Relaxed structures: Fd-3m MgSc2S4(100) on P4/nmm SnO(001)

1 cell of MgSc2S4(100) on 4 of SnO(001), with [01-1] along [100]; the film is strained by +1.0% and +1.0% in the plane and −1.3% along its normal. The learned potential PET-MAD placed the film on the substrate, for up to three pairs of terminations. DFT then relaxed up to 6 Å on each side of the interface, with the rest of the substrate held and the rest of the film rigid, and the same atoms of each slab alone.

The interface (7 Mg, 40 O, 28 S, 14 Sc and 40 Sn atoms), relaxed in r2SCAN+rVV10:
129
Lattice="7.5945 0 0 0 7.5945 0 0 0 56" pbc="T T F"
Sn 3.792 1.901 6.606
Sn 7.59 1.901 6.606
Sn 3.792 5.698 6.606
Sn 7.59 5.698 6.606
O 3.792 0.004 7.768
O 7.589 0.004 7.768
O 1.893 1.902 7.768
O 5.69 1.902 7.768
O 3.792 3.801 7.768
O 7.589 3.801 7.768
O 1.893 5.699 7.768
O 5.69 5.699 7.768
Sn 1.894 0.003 8.92
Sn 5.692 0.003 8.92
Sn 1.894 3.801 8.92
Sn 5.692 3.801 8.92
Sn 0 1.899 11.511
Sn 3.797 1.899 11.511
Sn 0 5.696 11.511
Sn 3.797 5.696 11.511
O 0 0 12.663
O 3.797 0 12.663
O 1.899 1.899 12.663
O 5.696 1.899 12.663
O 0 3.797 12.663
O 3.797 3.797 12.663
O 1.899 5.696 12.663
O 5.696 5.696 12.663
Sn 1.899 0 13.815
Sn 5.696 0 13.815
Sn 1.899 3.797 13.815
Sn 5.696 3.797 13.815
Sn 0 1.899 16.282
Sn 3.797 1.899 16.282
Sn 0 5.696 16.282
Sn 3.797 5.696 16.282
O 0 0 17.434
O 3.797 0 17.434
O 1.899 1.899 17.434
O 5.696 1.899 17.434
O 0 3.797 17.434
O 3.797 3.797 17.434
O 1.899 5.696 17.434
O 5.696 5.696 17.434
Sn 1.899 0 18.585
Sn 5.696 0 18.585
Sn 1.899 3.797 18.585
Sn 5.696 3.797 18.585
Sn 0 1.899 21.053
Sn 3.797 1.899 21.053
Sn 0 5.696 21.053
Sn 3.797 5.696 21.053
O 0 0 22.204
O 3.797 0 22.204
O 1.899 1.899 22.204
O 5.696 1.899 22.204
O 0 3.797 22.204
O 3.797 3.797 22.204
O 1.899 5.696 22.204
O 5.696 5.696 22.204
Sn 1.899 0 23.356
Sn 5.696 0 23.356
Sn 1.899 3.797 23.356
Sn 5.696 3.797 23.356
Sn 0.032 1.877 25.917
Sn 3.765 1.858 25.858
Sn 0 5.705 25.941
Sn 3.789 5.729 25.888
O 3.819 3.789 26.92
O 5.689 1.888 26.96
O 1.904 5.707 27.022
O 3.799 0.001 27.065
O 1.907 1.889 27.081
O 7.578 3.793 27.107
O 5.685 5.686 27.123
O 7.587 7.592 27.084
Sn 5.645 3.749 28.066
Sn 1.938 3.794 28.243
Sn 5.675 0.028 28.253
Sn 1.904 7.585 28.251
S 0.014 2.473 30.468
S 4.258 5.433 30.747
Sc 5.483 3.363 31.007
Mg 0.878 2.046 32.608
S 5.98 0.059 33.134
Sc 4.055 5.862 33.101
S 2.05 0.001 33.312
S 5.933 4.005 33.419
S 2.014 4.112 33.371
Sc 0.145 5.885 33.521
Mg 5.818 1.879 34.73
S 3.855 5.857 35.82
Sc 2.119 0.14 35.929
Sc 2.107 3.978 35.925
S 0.335 2.039 35.954
S 3.803 2.053 36.006
S 0.326 5.866 35.974
Mg 5.837 5.839 37.246
S 2.047 0.281 38.507
S 2.025 3.804 38.51
S 5.845 0.281 38.609
Sc 0.137 2.042 38.56
Sc 3.934 2.041 38.558
S 5.823 3.803 38.608
Mg 2.042 5.841 39.871
S 4.075 2.034 41.132
S 0.004 2.055 41.135
Sc 5.836 0.146 41.185
Sc 5.839 3.943 41.181
S 4.076 5.83 41.235
S 0.004 5.854 41.233
Mg 2.04 2.042 42.496
S 5.883 4.066 43.746
S 5.821 7.524 43.729
Sc 0.204 5.829 43.766
S 2.177 7.563 43.761
Sc 3.968 5.719 43.881
S 2.031 4.019 43.999
Mg 5.659 1.991 44.952
Sc 2.216 0.205 46.214
S 0.25 1.885 46.2
S 0.333 6.101 46.239
S 3.768 5.8 46.544
S 3.898 2.125 46.75
Sc 1.654 4.003 46.667
Mg 6.101 5.94 47.929
Sc 6.201 2.057 48.134
S 7.522 4.036 48.69
S 6.198 0.15 49.417

The strained slab of Fd-3m MgSc2S4(100) alone (7 Mg, 28 S and 14 Sc atoms), relaxed in r2SCAN+rVV10:
49
Lattice="7.5945 0 0 0 7.5945 0 0 0 33.6" pbc="T T F"
S 0.133 2.434 7.264
S 3.844 3.762 7.969
Sc 5.818 2.426 8.532
Mg 1.955 2.316 8.738
S 5.766 0.109 9.913
Sc 3.889 5.452 9.978
S 2.092 7.572 10.115
S 1.787 4.133 10.435
Sc 0.093 6.017 10.435
S 6.004 4.052 10.483
Mg 5.899 1.852 11.712
S 3.869 5.838 12.669
Sc 2.169 0.182 12.777
S 0.363 2.036 12.942
S 3.823 2.097 12.919
Sc 2.062 4.017 12.905
S 0.318 5.988 12.896
Mg 5.842 5.84 14.173
S 2.052 0.282 15.434
S 2.03 3.805 15.437
S 5.85 0.282 15.536
Sc 0.142 2.044 15.487
Sc 3.939 2.043 15.484
S 5.827 3.805 15.535
Mg 2.047 5.843 16.798
Sc 5.841 0.147 18.112
S 4.08 2.035 18.058
S 0.009 2.056 18.061
Sc 5.844 3.945 18.108
S 4.081 5.831 18.162
S 0.009 5.855 18.16
Mg 2.045 2.043 19.423
S 5.888 4.067 20.673
Sc 0.209 5.83 20.693
S 5.826 7.526 20.656
S 2.182 7.565 20.688
Sc 3.973 5.721 20.808
S 2.036 4.02 20.925
Mg 5.664 1.993 21.878
Sc 2.222 0.206 23.14
S 0.255 1.886 23.127
S 0.338 6.102 23.166
S 3.772 5.801 23.471
Sc 1.659 4.005 23.594
S 3.903 2.126 23.677
Mg 6.106 5.942 24.855
Sc 6.206 2.058 25.061
S 7.527 4.037 25.617
S 6.203 0.151 26.343
